Relaxed structures from a DFT study of these cases:
- an O vacancy near the interface of amorphous HfO2 on amorphous InGa3Zn2O8
- an O vacancy with added 2 F near the interface of amorphous HfO2 on amorphous InGa3Zn2O8

They can include metastable forms and reference structures, such as a clean host or a free molecule. Learned potentials proposed many of the starting structures, and made any amorphous part.

A periodic cell (F2Ga30Hf40In10O159Zn20), relaxed in r2SCAN:
261
Lattice="11 0 0 0 11 0 0 0 25.96" pbc="T T T"
O 6.335 8.286 0.004
Ga 0.929 4.785 0.158
O 1.986 1.387 0.417
Ga 1.777 9.34 0.53
O 4.453 10.975 0.634
O 4.499 5.742 0.745
O 0.593 7.937 0.718
O 3.457 8.475 0.885
Zn 4.642 1.918 1.005
O 10.262 5.752 0.952
In 9.565 2.679 1.138
O 7.61 10.007 1.307
O 1.843 5.452 1.681
O 7.179 5.83 1.699
Zn 7.057 7.929 1.792
In 9.713 9.875 1.751
O 0.892 10.38 1.841
Zn 7.155 0.805 1.85
O 6.289 2.602 2.06
Zn 5.681 4.588 2.074
Ga 4.493 9.79 2.075
Ga 1.596 1.339 2.189
Ga 0.501 6.736 2.22
O 9.011 7.787 2.321
O 9.239 0.969 2.353
O 0.541 2.951 2.36
In 3.455 6.807 2.432
O 3.347 2.137 2.478
Ga 8.875 5.662 2.574
O 8.869 3.787 2.726
Zn 2.695 3.913 2.741
O 5.223 8.108 2.864
O 5.733 0.032 3.108
O 1.665 7.874 3.1
O 4.286 4.997 3.413
O 3.245 10.218 3.361
O 10.596 5.807 3.561
Zn 7.459 2.867 3.661
Ga 1.422 9.681 3.662
Zn 4.096 0.963 3.874
Ga 0.178 4.066 3.855
O 10.226 9.717 3.918
O 1.164 0.746 4.035
O 8.146 6.104 4.316
In 10.068 0.867 4.411
In 9.063 7.991 4.481
O 1.911 4.313 4.554
Ga 6.768 10.625 4.55
Ga 5.42 7.879 4.717
O 7.095 8.862 4.733
O 8.015 1.004 4.926
O 3.436 6.973 4.865
O 10.289 2.966 5.034
O 6.529 3.584 5.126
Ga 3.468 5.13 5.18
O 3.66 1.869 5.447
O 1.577 9.358 5.539
Ga 7.181 5.212 5.556
O 5.831 6.428 5.734
O 5.9 0.253 6.033
In 1.835 1.157 6.053
Ga 2.74 8.104 6.125
Zn 5 2.932 6.246
O 4.568 8.734 6.335
O 9.754 7.913 6.437
O 10.774 0.33 6.516
Zn 0.003 9.341 6.689
Ga 7.476 1.163 6.782
Ga 10.451 3.413 6.804
O 4.021 4.568 6.86
Ga 4.736 10.41 7.147
O 1.013 2.599 7.348
O 7.938 5.21 7.263
O 10.544 5.161 7.286
Zn 5.655 7.274 7.42
O 2.996 10.942 7.415
O 9.073 2.335 7.552
O 6.309 2.357 7.59
Ga 9.118 6.637 7.604
O 2.035 7.49 7.712
O 8.313 10.784 7.79
Ga 9.938 0.651 8.201
O 7.412 7.678 8.209
Zn 0.931 5.924 8.264
In 7.689 3.636 8.68
O 0.38 9.853 8.659
O 5.77 10.417 8.65
Ga 4.191 4.694 8.794
O 4.55 6.687 8.888
Ga 7.451 9.443 8.858
Ga 2.192 10.326 8.95
Zn 1.785 2.67 9.022
O 3.776 2.883 9.14
Zn 5.475 1.562 9.196
O 10.202 6.925 9.191
Ga 2.857 7.411 9.454
O 6.004 4.648 9.582
O 2.374 5.488 9.584
O 3.467 9.188 9.629
O 1.959 0.79 9.987
O 9.924 1.034 10.034
Ga 10.713 8.714 10.013
O 7.195 2.062 10.083
O 8.947 9.356 10.128
In 6.327 6.661 10.194
O 8.873 4.179 10.431
O 6.44 8.842 10.486
O 1.331 7.857 10.587
Ga 9.567 5.888 10.663
Ga 4.892 9.917 10.688
O 4.854 0.741 10.801
O 1.146 3.165 10.758
Ga 8.321 0.937 11.009
Zn 0.496 0.47 11.153
In 3.318 2.021 11.216
O 8.161 6.876 11.172
Ga 1.852 4.83 11.41
Zn 7.236 3.474 11.553
O 3.556 4.057 11.661
O 10.985 5.348 11.672
Ga 7.965 8.814 11.691
O 0.089 9.626 11.849
O 5.084 6.716 11.873
In 10.281 3.156 12.005
O 7.704 10.688 12.209
O 4.568 9.416 12.411
O 8.362 2.109 12.496
Ga 4.744 5.087 12.517
Ga 1.145 8.063 12.486
O 10.983 1.307 12.826
O 2.117 6.345 12.8
O 2.809 0.951 12.924
O 6.24 4.138 12.96
Zn 5.71 8.079 13.208
O 1.296 3.745 13.319
O 10.599 7.435 13.397
O 7.615 8.249 13.383
Zn 10.377 10.416 13.469
Zn 3.475 10.243 13.639
O 9.711 4.214 13.783
Hf 0.248 5.542 13.856
O 2.126 8.636 14.045
Hf 7.422 0.802 14.086
Hf 1.569 1.967 14.096
O 4.297 5.248 14.36
Zn 8.933 7.465 14.546
O 5.738 2.023 14.684
Hf 3.186 6.932 14.698
O 8.928 10.674 14.738
Hf 5.734 4.016 15.029
O 4.921 7.95 14.973
O 0.53 10.788 15.053
O 8.48 2.137 15.328
O 1.66 5.681 15.343
O 6.136 10.614 15.272
O 3.045 2.462 15.483
O 3.312 10.59 15.532
O 7.323 5.067 15.565
O 10.072 5.966 15.595
O 0.409 2.19 15.75
Hf 9.132 4.098 15.783
Hf 9.948 0.848 16.111
Hf 4.618 0.997 16.106
Hf 1.574 9.456 16.137
O 7.947 7.876 16.164
Hf 6.167 8.86 16.438
O 2.695 7.661 16.592
O 10.995 8.117 16.694
O 5.409 3.917 17.006
O 10.963 4.124 17.029
Hf 1.839 2.996 17.141
Hf 0.697 6.216 17.067
O 5.47 7.178 17.541
O 10.109 10.383 17.509
O 5.959 1.185 17.612
O 8.443 4.27 17.685
Hf 9.14 8.487 17.746
Hf 6.854 5.632 17.782
O 9.507 1.826 17.891
O 3.504 1.864 17.873
O 4.945 9.701 17.942
O 7.494 9.686 17.911
O 2.169 10.065 17.879
O 2.19 4.838 17.994
Hf 3.667 8.085 18.436
O 1.036 1.781 18.527
O 8.235 6.837 18.677
Hf 5.29 2.832 18.786
Hf 10.067 3.635 18.87
O 10.749 5.764 18.879
O 1.643 7.515 18.987
Hf 6.4 10.911 19.231
Hf 10.052 0.41 19.263
Hf 2.674 0.485 19.289
O 6.064 4.774 19.386
O 10.125 8.422 19.55
O 3.832 6.467 19.679
O 6.919 2.083 19.8
Hf 1.775 5.616 19.911
O 4.632 0.903 19.981
O 3.249 9.407 20.102
O 0.774 10.774 20.13
O 8.352 10.787 20.137
O 8.834 4.503 20.206
O 0.719 3.898 20.285
O 4.175 3.435 20.384
Hf 9.472 6.458 20.428
O 9.829 2.081 20.489
Hf 0.952 8.774 20.534
O 6.151 9.696 20.942
O 2.369 1.618 21.044
Hf 4.744 5.3 21.142
Hf 7.661 3.225 21.268
O 0.4 6.773 21.265
O 8.083 7.622 21.331
Hf 0.56 2.272 21.522
O 2.644 5.567 21.739
Hf 8.151 9.578 21.808
Hf 4.178 1.966 21.949
O 6.644 4.85 21.946
Hf 4.378 9.009 21.866
O 10.269 9.494 21.917
O 5.308 7.129 22.04
O 2.28 8.412 22.168
O 9.158 5.577 22.446
O 6.204 2.123 22.476
O 4.226 10.918 22.51
O 4.261 3.954 22.839
Hf 7.262 6.579 22.929
O 0.58 0.822 23.045
O 8.597 2.809 23.026
O 0.373 3.416 23.12
Hf 1.609 6.738 23.064
O 7.258 8.594 23.504
O 8.648 10.712 23.504
Hf 10.676 10.179 23.782
O 3.177 1.695 23.869
Hf 9.675 4.319 23.931
O 0.225 8.152 23.925
O 4.348 8.931 24.032
Hf 6.99 2.139 24.333
O 3.131 6.369 24.365
O 0.315 5.723 24.518
O 5.831 5.885 24.483
O 6.101 0.291 24.607
Hf 3.873 10.862 24.551
Hf 1.285 2.007 24.698
Hf 4.123 4.464 24.701
O 8.517 6.297 24.704
O 1.917 10.159 24.861
Hf 7.448 9.851 25.111
O 2.328 3.849 25.301
Hf 4.647 7.419 25.339
F 10.64 0.704 25.369
O 5.395 2.969 25.365
O 8.184 3.655 25.373
Hf 10.157 7.292 25.382
O 9.486 9.269 25.544
O 10.807 3.321 25.607
F 8.139 1.13 25.822
Zn 7.214 5.304 25.818

A periodic cell (F2Ga30Hf40In10O159Zn20), relaxed in r2SCAN:
261
Lattice="11 0 0 0 11 0 0 0 25.96" pbc="T T T"
F 8.233 1.619 0.069
Ga 0.879 4.877 0.113
O 6.179 8.376 0.129
O 1.024 1.624 0.542
Ga 1.757 9.417 0.576
O 4.485 5.739 0.746
O 4.192 10.98 0.714
O 10.275 5.893 0.943
O 0.212 8.331 0.867
O 3.358 8.441 0.889
Zn 4.806 1.878 0.961
O 7.838 10.125 1.125
In 10.018 2.489 1.261
O 1.783 5.572 1.623
O 7.176 5.725 1.619
Zn 7.323 0.866 1.811
Zn 6.991 7.779 1.788
In 9.82 9.857 1.792
O 1.164 10.459 2
Zn 5.663 4.515 2.056
Ga 4.483 9.753 2.104
O 6.28 2.575 2.17
Ga 0.465 6.839 2.217
Ga 1.617 1.325 2.269
O 3.327 2.089 2.325
O 8.866 7.784 2.338
In 3.443 6.76 2.436
O 9.369 0.926 2.497
Ga 8.875 5.64 2.515
O 0.703 3.089 2.573
O 8.991 3.766 2.594
Zn 2.633 3.881 2.785
O 5.216 8.049 2.851
O 5.84 10.983 2.989
O 1.703 7.896 3.069
O 4.251 4.929 3.398
Zn 7.609 2.922 3.617
O 10.571 5.91 3.573
O 3.416 10.148 3.568
Ga 1.553 9.674 3.744
Zn 4.199 0.997 3.782
O 10.287 9.646 3.937
Ga 0.17 4.194 3.989
O 1.216 0.759 4.138
O 8.125 6.039 4.269
In 10.119 0.809 4.522
In 9.051 7.939 4.473
Ga 6.781 10.596 4.507
O 1.906 4.412 4.648
Ga 5.404 7.855 4.72
O 7.073 8.829 4.754
O 3.472 6.961 4.858
O 8.056 0.917 4.965
O 10.243 3.01 5.064
O 6.637 3.526 5.114
Ga 3.52 5.116 5.205
O 3.707 1.982 5.306
Ga 7.205 5.179 5.556
O 1.593 9.289 5.592
O 5.84 6.384 5.72
O 5.869 0.237 5.975
In 1.937 1.255 6.063
Zn 5.08 2.915 6.197
Ga 2.764 8.044 6.157
O 9.732 7.895 6.441
O 4.582 8.677 6.384
O 10.827 0.328 6.573
Zn 10.997 9.319 6.69
Ga 7.465 1.102 6.771
Ga 10.448 3.4 6.837
O 4.095 4.537 6.872
Ga 4.759 10.372 7.128
O 1.066 2.661 7.336
O 7.94 5.191 7.274
O 10.54 5.153 7.31
Zn 5.676 7.216 7.419
O 3.04 10.985 7.401
O 6.326 2.315 7.583
O 9.097 2.309 7.587
Ga 9.126 6.618 7.621
O 2.055 7.422 7.729
O 8.323 10.748 7.791
Ga 9.934 0.626 8.219
O 7.417 7.642 8.231
Zn 0.944 5.877 8.29
O 5.794 10.406 8.628
In 7.699 3.603 8.678
O 0.403 9.809 8.663
Ga 4.217 4.657 8.804
O 4.568 6.646 8.901
Ga 7.459 9.414 8.863
Ga 2.207 10.317 8.911
Zn 1.789 2.653 9.036
Zn 5.481 1.522 9.188
O 3.789 2.851 9.155
O 10.214 6.907 9.211
Ga 2.875 7.379 9.466
O 6.025 4.609 9.61
O 2.389 5.451 9.606
O 3.482 9.169 9.586
O 1.966 0.765 9.972
O 9.928 1.002 10.048
Ga 10.732 8.686 10.021
O 7.196 2.035 10.082
O 8.958 9.329 10.133
In 6.341 6.634 10.2
O 8.883 4.156 10.436
O 6.441 8.823 10.489
O 1.357 7.832 10.601
Ga 9.574 5.867 10.675
Ga 4.884 9.883 10.686
O 4.866 0.705 10.803
O 1.149 3.132 10.768
Ga 8.321 0.917 11.015
Zn 0.51 0.441 11.148
In 3.33 1.986 11.216
O 8.167 6.852 11.187
Ga 1.862 4.793 11.423
Zn 7.222 3.46 11.537
O 3.564 4.016 11.689
O 10.995 5.323 11.679
Ga 7.971 8.795 11.692
O 5.082 6.689 11.869
O 0.101 9.6 11.855
In 10.272 3.14 12.004
O 7.707 10.667 12.212
O 4.535 9.369 12.399
O 8.348 2.096 12.497
Ga 4.747 5.065 12.527
Ga 1.156 8.037 12.492
O 10.968 1.285 12.811
O 2.13 6.317 12.816
O 2.797 0.911 12.915
O 6.263 4.142 12.968
Zn 5.709 8.056 13.196
O 1.296 3.718 13.321
O 10.605 7.405 13.396
O 7.612 8.231 13.384
Zn 10.381 10.397 13.466
Zn 3.458 10.206 13.638
O 9.716 4.197 13.791
Hf 0.263 5.516 13.862
Hf 7.421 0.794 14.078
Hf 1.549 1.927 14.083
O 2.119 8.612 14.057
O 4.316 5.235 14.375
Zn 8.941 7.439 14.531
O 5.733 2.021 14.678
Hf 3.195 6.92 14.707
O 8.934 10.666 14.729
Hf 5.768 4.013 15.03
O 4.936 7.935 14.971
O 0.559 10.804 15.04
O 8.465 2.128 15.325
O 6.131 10.602 15.255
O 1.678 5.66 15.357
O 3.026 2.423 15.464
O 3.314 10.552 15.537
O 7.353 5.058 15.588
O 10.088 5.945 15.601
O 0.374 2.215 15.726
Hf 9.159 4.069 15.793
Hf 9.947 0.843 16.101
Hf 4.601 0.983 16.079
O 7.978 7.886 16.151
Hf 1.568 9.46 16.159
Hf 6.188 8.851 16.417
O 2.719 7.67 16.596
O 0.008 8.097 16.699
O 5.418 3.938 17.016
O 10.971 4.12 17.045
Hf 1.835 2.992 17.114
Hf 0.699 6.198 17.07
O 5.511 7.151 17.535
O 10.154 10.365 17.476
O 5.921 1.175 17.587
O 8.464 4.253 17.7
Hf 9.153 8.491 17.734
Hf 6.877 5.591 17.798
O 9.513 1.799 17.87
O 3.49 1.867 17.853
O 4.968 9.664 17.931
O 7.521 9.709 17.887
O 2.137 10.1 17.901
O 2.194 4.812 17.998
Hf 3.721 8.038 18.423
O 1.053 1.792 18.518
O 8.252 6.849 18.677
Hf 5.255 2.816 18.77
Hf 10.091 3.62 18.886
O 10.776 5.771 18.902
O 1.683 7.493 18.963
Hf 6.388 10.91 19.204
Hf 10.031 0.358 19.257
Hf 2.634 0.524 19.299
O 6.133 4.698 19.427
O 3.851 6.401 19.631
O 10.155 8.491 19.561
O 6.899 2.06 19.744
Hf 1.773 5.579 19.909
O 4.586 0.93 19.974
O 3.251 9.388 20.081
O 8.321 10.789 20.145
O 8.88 4.537 20.216
O 0.748 10.769 20.187
O 0.718 3.878 20.332
O 9.869 2.054 20.384
O 4.143 3.441 20.38
Hf 9.466 6.541 20.435
Hf 1.049 8.754 20.458
O 6.088 9.744 20.902
O 2.307 1.599 21.138
Hf 7.586 3.311 21.154
Hf 4.72 5.309 21.164
O 0.418 6.836 21.253
O 8.066 7.739 21.338
Hf 0.483 2.252 21.573
O 2.655 5.594 21.727
Hf 4.371 9.049 21.879
Hf 8.048 9.704 21.886
Hf 4.155 2.007 21.96
O 6.627 4.92 21.951
O 5.245 7.162 21.994
O 2.286 8.454 22.144
O 10.092 9.599 22.132
O 6.206 2.157 22.419
O 9.153 5.729 22.393
O 4.242 10.976 22.543
O 8.782 2.785 22.706
O 4.242 3.953 22.852
Hf 7.223 6.656 22.906
O 0.476 3.493 23.119
Hf 1.635 6.768 23.062
O 0.372 0.952 23.279
O 6.997 8.678 23.433
O 8.225 0.09 23.557
Hf 9.618 4.358 23.785
Hf 10.734 10.124 23.938
O 3.161 1.74 23.985
Hf 7.231 1.951 24.117
O 0.486 8.224 24.093
O 4.248 8.951 24.055
O 0.276 5.771 24.438
O 3.079 6.359 24.39
O 5.764 5.957 24.462
Hf 3.893 10.891 24.58
Hf 1.298 2.203 24.666
O 8.465 6.342 24.672
O 5.99 0.371 24.823
O 7.925 3.784 24.761
Hf 4.184 4.429 24.752
O 9.204 9.012 24.937
O 1.875 10.356 24.959
Hf 7.318 9.82 25.11
Hf 10.125 7.286 25.311
Hf 4.561 7.416 25.347
O 5.399 3.004 25.434
O 2.326 3.897 25.384
O 10.62 3.515 25.532
Zn 7.163 5.229 25.734
F 10.294 10.98 25.817

A periodic cell (F2Ga30Hf40In10O159Zn20), relaxed in r2SCAN:
261
Lattice="11 0 0 0 11 0 0 0 25.96" pbc="T T T"
O 6.172 8.405 0.029
Ga 0.888 4.857 0.126
O 0.626 1.367 0.44
Ga 1.782 9.427 0.55
O 4.425 0.042 0.683
F 7.466 2.086 0.706
O 4.443 5.778 0.752
O 0.385 8.203 0.85
O 10.257 5.886 0.883
O 3.393 8.507 0.915
Zn 4.829 1.971 0.962
In 9.777 2.5 1.127
O 7.819 9.89 1.175
O 1.787 5.56 1.627
O 7.129 5.859 1.672
Zn 7.042 7.954 1.761
In 9.86 9.747 1.808
Zn 7.376 0.582 1.918
O 1.068 10.405 1.975
O 3.107 2.095 2.119
Zn 5.571 4.686 2.079
Ga 4.499 9.828 2.121
Ga 1.405 1.331 2.17
Ga 0.455 6.801 2.232
O 9.34 0.843 2.401
O 0.547 3.071 2.423
O 8.962 7.744 2.373
O 5.701 2.768 2.528
O 8.822 3.761 2.539
Ga 8.838 5.654 2.544
In 3.402 6.837 2.471
Zn 2.603 3.893 2.705
O 5.2 8.112 2.869
O 5.872 0.031 3.024
O 1.66 7.897 3.136
O 4.14 5.029 3.414
Zn 7.361 3.019 3.506
O 10.551 5.823 3.53
O 3.386 10.303 3.494
Zn 4.258 1.311 3.589
Ga 1.582 9.72 3.737
Ga 0.132 4.111 3.919
O 10.232 9.656 3.978
O 1.139 0.783 4.079
O 8.133 6.05 4.314
In 10.056 0.808 4.494
In 9.018 7.961 4.514
O 1.858 4.323 4.585
Ga 6.73 10.609 4.589
Ga 5.383 7.854 4.734
O 7.044 8.839 4.77
O 3.433 6.979 4.912
O 8.031 0.9 4.986
O 10.21 2.983 5.038
O 3.696 2.03 5.243
O 6.669 3.521 5.194
Ga 3.416 5.116 5.2
Ga 7.201 5.191 5.595
O 1.613 9.365 5.592
O 5.833 6.398 5.738
O 5.842 0.287 6.031
In 1.932 1.273 5.989
Zn 5.05 2.94 6.2
Ga 2.743 8.088 6.184
O 4.566 8.714 6.393
O 9.738 7.909 6.463
O 10.798 0.348 6.562
Zn 10.982 9.358 6.657
Ga 7.46 1.167 6.783
Ga 10.437 3.401 6.806
O 4.023 4.552 6.864
Ga 4.729 10.404 7.157
O 1.059 2.665 7.298
O 7.926 5.221 7.314
O 10.528 5.153 7.297
O 3.017 0.042 7.398
Zn 5.657 7.248 7.426
O 9.076 2.331 7.583
O 6.293 2.35 7.609
Ga 9.119 6.634 7.637
O 2.011 7.453 7.737
O 8.286 10.784 7.812
Ga 9.918 0.633 8.214
O 7.402 7.67 8.232
Zn 0.927 5.88 8.281
In 7.681 3.623 8.695
O 0.373 9.826 8.66
O 5.757 10.412 8.667
Ga 4.185 4.679 8.794
O 4.539 6.672 8.897
Ga 7.44 9.435 8.87
Ga 2.173 10.35 8.891
Zn 1.759 2.66 9.011
Zn 5.455 1.56 9.206
O 3.756 2.875 9.155
O 10.201 6.906 9.223
Ga 2.847 7.405 9.464
O 5.992 4.63 9.603
O 2.367 5.472 9.603
O 3.444 9.197 9.566
O 1.932 0.784 9.969
O 9.911 1.015 10.048
Ga 10.715 8.692 10.015
O 7.179 2.054 10.099
O 8.943 9.335 10.139
In 6.318 6.647 10.196
O 8.866 4.162 10.455
O 6.421 8.828 10.497
O 1.335 7.837 10.61
Ga 9.556 5.873 10.689
Ga 4.864 9.908 10.655
O 4.837 0.731 10.812
O 1.133 3.15 10.757
Ga 8.306 0.926 11.014
Zn 0.486 0.438 11.149
In 3.291 2.005 11.209
O 8.146 6.858 11.194
Ga 1.845 4.812 11.413
Zn 7.222 3.465 11.558
O 3.541 4.028 11.696
O 10.975 5.322 11.697
Ga 7.95 8.802 11.693
O 5.064 6.683 11.869
O 0.08 9.596 11.862
In 10.268 3.139 12.014
O 7.687 10.676 12.21
O 4.495 9.369 12.365
O 8.344 2.094 12.508
Ga 4.739 5.059 12.53
Ga 1.13 8.033 12.5
O 10.961 1.283 12.82
O 2.106 6.315 12.823
O 2.783 0.921 12.912
O 6.253 4.14 12.982
Zn 5.675 8.07 13.17
O 1.28 3.708 13.332
O 10.582 7.393 13.413
O 7.58 8.244 13.386
Zn 10.361 10.398 13.462
Zn 3.441 10.213 13.618
O 9.704 4.181 13.819
Hf 0.247 5.502 13.877
Hf 7.41 0.796 14.075
Hf 1.547 1.923 14.096
O 2.099 8.604 14.063
O 4.303 5.223 14.38
Zn 8.918 7.435 14.515
O 5.719 2.013 14.694
Hf 3.179 6.905 14.703
O 8.915 10.654 14.726
Hf 5.753 4.003 15.042
O 4.919 7.925 14.953
O 0.54 10.791 15.038
O 6.116 10.597 15.238
O 8.458 2.115 15.336
O 1.669 5.645 15.364
O 3.021 2.405 15.49
O 3.292 10.554 15.517
O 7.351 5.033 15.609
O 10.087 5.917 15.63
O 0.375 2.196 15.746
Hf 9.155 4.049 15.826
Hf 9.94 0.827 16.09
Hf 4.604 0.954 16.096
O 7.955 7.827 16.142
Hf 1.563 9.442 16.143
Hf 6.177 8.838 16.384
O 2.709 7.654 16.593
O 0.003 8.08 16.685
O 5.406 3.953 17.026
Hf 1.836 2.961 17.144
O 10.973 4.093 17.078
Hf 0.699 6.181 17.076
O 10.157 10.352 17.469
O 5.983 1.218 17.569
O 5.498 7.188 17.552
O 8.454 4.245 17.747
Hf 9.149 8.463 17.709
Hf 6.867 5.614 17.787
O 7.513 9.684 17.834
O 3.52 1.845 17.875
O 9.534 1.809 17.868
O 4.947 9.731 17.855
O 2.172 10.038 17.897
O 2.202 4.793 18.001
Hf 3.698 8.078 18.419
O 1.072 1.731 18.543
O 8.265 6.821 18.67
Hf 5.296 2.825 18.778
Hf 10.073 3.618 18.915
O 10.771 5.734 18.916
O 1.667 7.49 18.974
Hf 6.421 10.923 19.141
Hf 10.106 0.389 19.223
Hf 2.721 0.456 19.3
O 6.117 4.74 19.418
O 10.142 8.405 19.511
O 3.844 6.416 19.626
O 6.928 2.079 19.795
Hf 1.795 5.593 19.901
O 4.668 0.903 19.962
O 8.37 10.775 20.047
O 3.309 9.408 20.082
O 0.806 10.771 20.177
O 0.773 3.854 20.316
O 8.913 4.51 20.332
O 9.917 2.035 20.428
O 4.213 3.405 20.418
Hf 9.484 6.486 20.449
Hf 0.98 8.753 20.489
O 6.127 9.679 20.794
O 2.43 1.53 21.131
Hf 4.736 5.306 21.14
Hf 7.579 3.27 21.266
O 0.417 6.766 21.267
O 8.018 7.6 21.287
Hf 0.62 2.214 21.495
O 2.671 5.578 21.721
Hf 8.052 9.552 21.665
O 10.282 9.377 21.847
Hf 4.416 9.037 21.881
Hf 4.253 1.986 22.003
O 6.626 4.908 21.976
O 5.238 7.14 21.997
O 2.316 8.434 22.107
O 6.267 2.174 22.585
O 9.133 5.763 22.604
O 4.408 10.962 22.567
O 8.751 2.769 22.83
O 4.237 3.951 22.868
Hf 7.18 6.662 22.959
Hf 1.654 6.772 23.044
O 0.572 3.388 23.106
O 0.458 0.877 23.198
O 6.913 8.718 23.296
O 8.611 10.584 23.327
Hf 10.601 10.129 23.632
Hf 9.767 4.26 23.757
O 3.228 1.695 24
O 0.43 8.251 23.98
O 4.198 8.928 24.044
Hf 7.22 2.183 24.412
O 0.3 5.791 24.445
O 3.083 6.323 24.39
O 5.77 5.96 24.484
Hf 4.021 10.873 24.603
Hf 1.312 2.077 24.687
Hf 4.148 4.446 24.745
O 6.322 0.306 24.79
O 8.306 7.002 24.805
O 8.083 4.034 24.912
Hf 7.514 9.703 25.01
O 2.027 10.46 25.032
F 9.046 1.345 25.123
Hf 10.192 7.361 25.325
O 5.45 3.016 25.358
O 2.337 3.788 25.443
Hf 4.552 7.434 25.377
O 9.609 9.43 25.376
O 10.701 3.508 25.509
Zn 7.271 5.533 25.767
